Relaxed structures: amorphous Al53Nb36Si11 oxide

A learned potential made each cell by melting and quenching, and DFT then relaxed it at 0 K.

A cell of the glass, with its volume free (Al18Nb12O65Si4), relaxed in r2SCAN+rVV10:
99
Lattice="10.7431 0 0 0 10.7431 0 0 0 10.7431" pbc="T T T"
O 2.992 0.162 0.147
O 6.711 4.915 0.075
Nb 8.496 4.677 0.374
O 0.681 1.846 0.534
Al 1.291 0.12 0.616
Al 4.977 4.967 0.604
O 3.461 5.885 0.689
O 5.28 1.362 0.89
Si 1.972 5.467 1.106
O 0.769 6.688 1.127
O 1.194 9.066 1.118
Al 4.478 10.451 1.095
Nb 9.444 1.76 1.167
O 8.002 2.905 1.211
Si 6.931 7.271 1.307
O 8.367 6.526 1.363
O 4.075 8.77 1.617
O 5.047 3.742 1.842
O 9.819 4.737 1.854
O 5.742 6.343 1.973
O 8.801 0.21 2.067
Al 9.992 6.578 2.238
O 6.949 8.531 2.314
O 1.79 4.565 2.385
O 0.855 0.165 2.518
O 9.808 8.327 2.56
O 2.703 2.04 2.824
Nb 4.539 2.247 2.757
O 4.586 0.222 2.851
Nb 4.538 7.625 2.941
Al 0.596 9.183 2.888
O 10.232 2.386 2.974
Nb 8.256 9.667 3.31
O 3.183 6.527 3.379
Al 10.439 4.19 3.519
O 10.718 6.018 3.757
Nb 1.105 1.672 3.851
Al 2.53 4.797 4.024
O 6.961 10.556 4.174
O 4.032 3.948 4.291
O 1.214 8.557 4.4
O 5.033 8.732 4.361
O 5.362 1.946 4.469
O 1.141 3.51 4.469
O 9.101 4.102 4.705
O 9.488 9.765 4.695
Nb 5.071 10.651 4.866
Al 0.78 6.943 5.052
O 3.257 10.483 5.274
O 0.956 0.704 5.355
O 7.614 8.027 5.413
Al 5.306 3.575 5.468
O 2.031 5.746 5.47
O 6.429 5.041 5.644
O 4.742 6.806 6.066
Al 9.375 8.758 6.122
O 10.202 7.181 6.197
O 6.893 2.679 6.273
Nb 8.16 4.087 6.252
Nb 1.813 9.764 6.431
Nb 6.535 6.986 6.485
O 5.619 0.308 6.611
Al 3.149 6.44 6.623
O 2.294 7.973 6.737
O 4.593 3.159 7.047
O 0.01 9.643 7.115
O 8.066 5.897 7.247
Al 5.816 1.836 7.527
O 9.136 3.373 7.619
O 8.772 8.471 7.796
O 9.041 0.735 7.853
O 2.631 10.373 7.951
O 3.229 5.369 8.065
O 0.525 5.872 8.145
O 6.125 8.04 8.057
Nb 9.67 6.738 8.209
Al 3.565 3.543 8.444
O 1.99 2.865 8.766
O 4.575 1.475 8.887
Al 8.697 2.17 8.885
Nb 9.509 10.072 8.927
O 6.905 2.291 9.014
Al 1.957 5.882 9.129
Al 3.696 0.015 9.252
Si 6.342 8.816 9.488
O 8.999 5.667 9.614
O 7.695 9.664 9.662
O 2.07 7.499 9.766
O 10.231 7.953 9.816
O 5.044 9.745 9.938
O 0.386 10.338 9.871
Al 0.831 3.094 10.001
O 4.56 3.81 9.96
O 9.726 3.252 10.121
Al 5.521 2.313 10.172
O 9.01 0.909 10.281
O 1.428 4.738 10.46
O 6.426 7.607 10.575
Si 0.872 7.971 10.702

A cell of the glass, with its volume free (Al18Nb12O65Si4), relaxed in r2SCAN+rVV10:
99
Lattice="10.6827 0 0 0 10.6827 0 0 0 10.6827" pbc="T T T"
O 2.976 0.524 0.004
Si 10.347 6.662 0.143
O 3.976 7.292 0.105
O 9.12 5.609 0.196
O 7.242 3.69 0.448
O 1.069 5.922 0.424
O 10.273 0.607 0.512
Nb 3.769 9.345 0.47
O 5.558 9.091 0.642
O 8.203 9.841 0.596
Nb 5.024 4.071 0.661
O 9.817 3.155 0.766
Si 8.687 4.24 0.968
Al 2.689 6.311 0.961
O 7.392 7.341 1.251
O 10.168 7.861 1.29
O 2.185 8.233 1.371
O 1.336 2.02 1.488
Al 3.007 1.395 1.698
O 5.733 5.643 1.672
O 4.164 2.861 1.82
O 3.961 10.457 1.992
Nb 8.324 8.835 2.152
Nb 10.593 0.948 2.481
O 8.473 4.81 2.541
O 3.017 5.935 2.659
Al 7.147 6.168 2.689
Nb 0.816 8.453 2.699
O 1.565 10.312 2.669
O 9.955 9.674 2.961
O 8.898 1.464 3.053
O 8.607 7.172 3.348
O 0.582 6.628 3.44
O 7.114 9.446 3.353
O 3.228 1.407 3.525
Al 9.71 5.67 3.718
O 4.055 8.282 3.735
O 6.357 2.431 3.798
Al 4.338 6.438 3.942
Nb 3.34 10.026 3.891
O 0.579 1.743 4.039
Nb 4.546 2.856 4.031
O 4.8 4.661 3.995
Al 1.898 5.365 3.981
O 6.224 6.707 4.212
O 0.254 4.406 4.292
O 5.093 0.004 4.419
Al 7.908 1.957 4.445
O 2.467 3.666 4.442
O 1.57 8.783 4.557
Si 1.028 3.034 4.89
O 8.795 5.646 5.197
O 2.943 6.158 5.24
Nb 6.515 9.868 5.233
Al 7.554 6.843 5.42
O 7.6 0.595 5.59
O 8.675 3.011 5.637
O 2.882 10.577 5.699
O 8.068 8.488 5.847
O 4.524 2.56 5.872
O 0.842 2.6 6.433
Nb 1.638 9.395 6.433
O 10.517 10.508 6.386
O 5.521 9.219 6.651
Nb 8.736 4.427 6.845
Al 9.385 9.183 6.809
O 0.083 8.021 6.852
O 7.268 5.88 6.97
Al 3.081 6.13 6.991
O 2.863 8.164 7.168
O 10.323 5.189 7.322
Al 0.406 1.233 7.427
Si 4.401 2.968 7.407
O 4.699 6.567 7.479
O 3.376 4.238 7.676
O 5.852 3.651 7.818
Al 4.675 8.361 7.908
O 1.695 0.085 7.999
Al 5.936 5.45 8.008
Al 0.278 6.671 7.98
O 4.043 1.65 8.186
O 1.881 6.012 8.319
O 8.829 9.694 8.386
O 8.22 3.813 8.519
Al 3.139 0.451 8.937
O 10.166 1.46 8.918
O 6.142 7.969 9.017
O 3.926 9.515 9.14
Al 2.331 4.462 9.175
Al 6.911 3.001 9.395
O 10.287 7.358 9.396
O 7.421 1.31 9.459
O 1.484 3.033 9.513
Nb 8.835 0.226 9.754
O 5.906 5.474 9.764
O 5.26 2.806 10.094
Al 0.362 2.232 10.561
O 3.367 4.849 10.644
Nb 5.938 7.223 10.65

A cell of the glass, with its volume free (Al19Nb13O67Si3), relaxed in r2SCAN+rVV10:
102
Lattice="10.7152 0 0 0 10.7152 0 0 0 10.7152" pbc="T T T"
O 6.167 1.107 0.056
O 4.943 8.685 0.418
Al 9.102 9.35 0.372
O 5.088 6.221 0.648
O 2.358 7.377 0.714
Nb 6.509 7.643 0.725
Nb 6.127 3 0.826
O 9.118 0.525 0.954
O 0.152 3.262 1.157
O 2.252 1.725 1.364
Nb 0.84 8.063 1.475
O 4.662 0.063 1.732
O 4.628 3.781 1.652
Al 2.918 0.088 1.841
O 7.083 9.38 1.843
O 7.06 4.408 1.856
O 9.609 8.69 2.042
Si 1.15 2.611 2.225
O 1.677 9.525 2.165
O 6.604 1.948 2.404
O 6.573 6.878 2.436
Al 6.247 0.182 2.46
Al 9.365 1.173 2.558
Nb 5.111 5.451 2.62
O 0.604 6.588 2.854
O 0.388 1.334 3.037
O 3.354 5.809 2.997
O 9.028 2.782 3.108
Al 8.326 9.083 3.159
O 1.742 3.685 3.256
O 8.305 0.158 3.566
O 2.863 0.446 3.613
Nb 7.528 3.687 3.608
Nb 1.584 5.506 3.977
O 5.713 4.478 4.088
O 5.878 10.608 4.185
Al 1.231 0.33 4.295
O 8.453 5.213 4.34
O 5.215 7.197 4.731
O 8.027 8.359 4.699
O 0.047 9.829 4.723
Al 4.194 10.697 4.678
O 6.999 2.396 4.989
Al 7.276 0.607 5.124
O 2.482 6.744 5.137
O 3.511 9.197 5.188
O 0.534 4.877 5.437
Si 3.811 7.644 5.409
Al 6.646 7.774 5.607
O 4.248 1.458 5.695
O 1.501 1.166 5.809
O 10.235 7.365 5.825
Nb 9.09 5.884 5.966
Nb 9.841 9.229 6.244
O 8.51 10.637 6.214
Al 5.812 2.518 6.424
O 7.453 6.51 6.63
O 6.369 0.852 6.767
O 6.054 8.942 6.777
O 9.36 4.222 6.859
Nb 2.844 1.629 6.981
O 3.97 7.337 7.025
O 4.363 3.408 7.142
Al 0.441 4.148 7.229
O 1.891 3.206 7.388
O 6.916 3.472 7.418
O 0.22 9.807 7.585
O 2.753 10.483 7.719
O 8.378 8.73 7.779
O 1.235 5.637 7.901
Nb 7.302 10.351 7.998
Al 2.657 6.894 8.124
O 9.541 6.606 8.196
Al 5.036 8.483 8.178
O 8.177 1.383 8.592
Nb 8.249 3.612 8.649
O 1.194 7.814 8.67
Al 7.876 7.074 8.767
O 3.485 1.852 8.947
O 10.332 3.666 8.929
Nb 3.738 3.877 8.887
Si 0.228 6.515 8.916
O 5.499 10.104 8.907
Nb 1.627 9.814 9.027
O 3.451 8.325 9.133
O 7.783 5.256 9.231
O 6.155 7.458 9.174
O 3.485 5.795 9.264
O 0.926 0.74 9.559
O 5.252 3.637 9.835
O 7.95 10.062 9.893
O 2.143 3.506 10.109
Al 2.284 1.651 10.267
Al 8.006 1.094 10.357
Al 0.481 4.125 10.403
O 0.272 5.897 10.408
Al 3.864 7.212 10.525
O 7.915 2.922 10.551
O 8.263 7.669 10.609
O 0.121 8.984 10.601
Al 4.897 10.452 10.592
O 3.044 10.617 10.592

A cell of the glass, with its volume free (Al18Nb12O65Si4), relaxed in r2SCAN+rVV10:
99
Lattice="10.6309 0 0 0 10.6309 0 0 0 10.6309" pbc="T T T"
Nb 1.569 2.859 0.528
Al 6.484 4.45 0.461
O 5.027 10.382 0.498
O 3.444 2.248 0.589
O 3.999 7.369 0.691
O 0.879 8.229 1.027
O 7.982 3.485 1.064
O 2.367 4.63 1.059
O 7.547 5.968 1.087
O 10.54 3.606 1.161
Nb 9.342 5.034 1.247
O 8.468 0.767 1.407
Al 4.495 8.941 1.44
O 1.2 1.497 1.699
Nb 3.872 5.473 1.748
Al 7.577 9.799 1.775
O 6.178 8.541 1.956
O 5.556 4.587 2.103
O 8.78 8.469 2.14
Al 7.393 7.298 2.235
Al 10.448 7.894 2.285
O 3.169 9.494 2.394
O 10.107 6.176 2.466
O 6.176 2.188 2.615
Nb 8.022 2.232 2.597
O 3.58 6.569 3.234
O 8.399 4.194 3.271
Al 0.725 1.454 3.382
O 3.627 3.994 3.409
O 7.311 10.426 3.45
Al 5.341 3.434 3.583
O 0.917 8.296 3.681
Si 2.298 9.409 3.723
O 9.673 1.76 3.781
O 7.498 6.793 3.893
O 1.519 0.118 4.139
O 1.366 2.898 4.164
O 7.472 2.071 4.689
O 6.132 4.501 4.797
Nb 7.997 5.281 4.785
Si 7.285 0.452 4.884
Al 3.525 6.987 4.938
O 3.268 8.784 4.87
O 4.508 2.372 5.008
Nb 2.8 3.467 5.075
O 9.879 6.29 5.248
Al 0.44 7.562 5.229
Al 9.124 2.177 5.608
O 9.348 3.924 5.631
O 5.922 0.166 5.745
O 5.127 7.312 5.683
O 8.654 0.213 5.785
O 3.705 5.186 5.946
O 1.927 6.884 5.859
Al 10.452 4.996 6.318
O 10.455 8.799 6.252
O 1.426 4.292 6.392
Al 5.515 4.959 6.454
Nb 5.136 8.971 6.529
O 10.548 1.664 6.7
O 2.801 2.257 6.713
O 7.338 5.554 6.662
O 3.794 10.433 6.784
Nb 4.695 1.581 6.873
O 8.051 2.49 7.094
Al 2.229 5.7 7.147
Nb 10.079 10.339 7.091
O 5.439 3.315 7.306
O 6.696 8.883 7.444
Al 1.401 1.815 7.748
O 1.293 -0.001 7.816
O 0.199 5.877 7.802
O 5.331 5.868 7.986
O 4.095 8.509 8.149
O 5.951 1.118 8.427
Al 7.111 6.101 8.394
Al 2.933 9.995 8.355
O 8.908 9.986 8.459
O 8.604 7.195 8.579
Nb 7.263 2.678 8.67
O 2.842 6.12 8.701
O 3.532 1.103 8.758
Si 10.15 6.784 8.976
Al 7.582 8.718 9.026
O 0.364 8.139 9.128
O 1.251 2.603 9.325
O 7.353 4.586 9.333
Nb 4.428 6.81 9.429
O 6.335 7.45 9.499
O 8.573 1.8 9.582
O 2.465 9.477 9.953
Al 8.981 0.262 10.311
Nb 4.72 1.343 10.265
O 10.021 5.876 10.312
Si 0.945 9.128 10.349
O 5.946 2.764 10.397
O 4.896 5.255 10.543
O 10.629 10.421 10.452
O 7.729 9.618 10.553

A cell of the glass, with its volume free (Al18Nb12O65Si4), relaxed in r2SCAN+rVV10:
99
Lattice="10.8261 0 0 0 10.8261 0 0 0 10.8261" pbc="T T T"
Si 2.507 3.94 0.027
O 0.217 9.376 0.017
O 5.598 2.549 0.096
O 5.434 9.987 0.139
Al 6.999 10.677 0.274
O 2.826 2.347 0.474
O 8.331 9.586 0.499
Nb 9.086 2.315 0.577
O 5.667 5.215 0.61
O 9.254 7.373 0.794
O 0.081 1.215 1.055
O 7.737 1.241 1.097
O 1.133 6.865 1.133
O 2.773 5.016 1.238
Al 4.398 2.229 1.299
Al 0.337 10.356 1.524
Al 4.466 5.119 1.893
O 2.031 10.395 2.025
O 4.717 0.743 2.066
O 6.764 7.818 2.059
O 9.365 3.188 2.165
Nb 8.641 8.367 2.221
O 4.29 3.47 2.576
O 10.114 9.493 2.605
O 1.152 3.675 2.843
Nb 1.374 5.73 2.783
O 4.642 6.481 2.85
O 4.39 8.978 2.864
Si 5.497 7.787 3.034
Nb 3.528 10.61 3.05
O 7.446 10.05 3.08
Al 10.474 2.982 3.485
O 10.498 5.846 3.48
Al 2.796 3.409 3.707
O 1.621 7.57 3.764
O 2.913 1.584 3.898
O 2.739 5.211 3.929
O 0.13 1.303 4.036
O 8.695 7.624 4.111
O 5.975 7.951 4.606
O 4.973 0.024 4.725
Nb 6.922 10.669 4.656
O 7.613 1.549 4.754
O 2.142 10.187 4.764
Al 9.993 6.696 5.035
O 9.837 3.405 5.094
O 5.645 5.43 5.237
Nb 1.477 1.24 5.258
O 1.845 3.138 5.289
Nb 1.849 8.406 5.329
Al 7.545 7.746 5.556
O 4.753 2.644 5.787
Al 8.481 2.593 5.883
O 0.502 5.753 5.869
O 3.434 7.768 5.945
O 7.896 9.529 5.91
Al 4.971 6.904 6.001
O 10.82 8.201 5.998
Al 4.686 0.945 6.224
O 8.679 6.482 6.288
O 7.493 3.929 6.513
Nb 5.527 4.125 6.548
Nb 0.53 4.103 6.625
O 0.487 1.778 6.846
O 3.067 0.74 6.877
O 6.335 7.568 6.929
O 6.168 0.317 6.956
O 8.689 1.427 7.232
O 4.375 5.648 7.291
Al 8.39 5.198 7.483
O 1.617 9.497 7.525
O 9.833 4.236 7.722
O 1.958 4.29 7.716
Al 10.793 8.829 7.678
Nb 7.753 10.546 7.844
O 9.848 10.272 8.031
Al 10.265 1.181 8.117
Si 2.534 10.709 8.188
O 5.662 3.562 8.369
Al 3.088 5.4 8.454
Al 6.681 7.417 8.637
O 7.301 5.752 8.774
O 7.966 8.691 8.818
O 3.881 10.122 8.84
O 1.576 0.77 9.148
O 2.168 6.735 9.099
O 10.558 7.809 9.079
O 7.318 0.423 9.428
O 5.212 7.844 9.444
O 10.107 1.865 9.694
O 3.623 4.406 9.783
Si 4.46 9.134 10.035
Nb 6.254 4.069 10.118
Al 9.341 8.582 10.238
O 8.061 3.603 10.428
O 0.993 3.666 10.424
Nb 1.423 7.806 10.43
Al 1.021 1.858 10.472
O 3.054 8.685 10.781

A cell of the glass, with its volume free (Al18Nb12O65Si4), relaxed in r2SCAN+rVV10:
99
Lattice="10.8759 0 0 0 10.8759 0 0 0 10.8759" pbc="T T T"
O 6.256 9.688 0.144
O 8.06 5.583 0.231
Al 8.996 4.147 0.355
Al 0.719 8.611 0.45
O 10.106 9.527 0.443
Si 9.991 0.234 0.554
Al 7.261 1.686 0.741
O 2.076 9.696 0.825
Al 2.573 2.981 0.888
O 8.667 0.801 1.228
O 0.489 0.791 1.264
O 4.12 3.65 1.435
O 3.07 1.352 1.471
O 6.634 3.195 1.555
O 0.626 7.314 1.604
Si 1.952 0.18 1.68
Nb 6.534 5.89 1.721
O 6.007 0.838 1.89
O 9.739 3.727 1.866
Nb 6.075 9.595 1.937
O 6.561 7.721 1.95
O 1.667 3.896 2.203
Nb 5.21 2.442 2.595
O 4.385 9.648 2.614
O 5.045 5.507 2.693
Al 3.397 4.77 2.806
O 7.777 5.281 2.946
O 2.546 6.228 3.149
Si 1.096 6.895 3.067
Nb 0.05 3.671 3.279
O 7.393 9.857 3.32
O 1.987 10.818 3.326
O 0.285 1.924 3.532
O 3.714 3.284 3.818
O 0.047 5.816 3.837
Al 3.608 10.406 4.007
O 6.204 3.043 4.157
O 1.023 8.147 4.153
Al 7.556 4.222 4.306
O 10.184 10.211 4.31
O 4.552 0.996 4.375
Al 0.593 0.528 4.578
O 9.026 3.4 4.781
Nb 8.446 10.027 4.819
O 3.638 9.034 5.131
O 0.796 3.936 5.277
O 8.059 0.762 5.574
Nb 4.419 2.628 5.552
O 7.011 5.321 5.586
Al 0.416 5.612 5.609
O 1.643 10.522 5.725
O 4.163 4.571 5.88
Nb 1.488 8.721 5.884
O 10.792 1.552 5.982
Al 9.094 2.122 6.029
O 8.148 8.61 6.002
O 1.825 6.564 6.133
O 2.834 2.163 6.325
O 4.565 6.869 6.33
Si 4.273 8.442 6.507
Al 1.158 2.762 6.578
O 5.821 3.202 6.891
Al 3.127 5.619 6.88
Nb 5.87 5.31 6.987
O 10.234 5.977 6.967
O 5.548 9.237 7.046
O 0.037 8.608 7.054
Al 7.125 8.451 7.389
O 2.889 8.567 7.429
O 1.919 4.32 7.562
O 8.503 2.401 7.711
O 5.625 0.986 7.912
O 6.622 6.898 8.021
O 0.394 2.549 8.241
O 4.177 5.474 8.329
Nb 10.513 7.198 8.374
O 6.996 4.601 8.519
O 1.905 0.032 8.695
Nb 6.466 2.565 8.728
O 7.44 9.572 8.671
Al 2.491 9.359 9.046
Al 9.518 2.494 9.133
O 8.878 7.11 9.136
Nb 5.827 10.364 9.154
Al 0.976 1.221 9.349
Nb 1.251 4.227 9.339
O 0.702 5.989 9.384
Al 7.281 6.087 9.549
O 4.192 9.534 9.452
O 1.081 8.369 9.58
O 5.06 3.266 9.657
O 10.158 0.969 9.903
O 10.241 3.932 9.974
Al 4.417 4.895 9.967
O 6.477 1.097 10.124
O 8.102 2.827 10.314
O 1.667 2.477 10.351
O 2.731 4.627 10.516
O 5.693 5.914 10.642
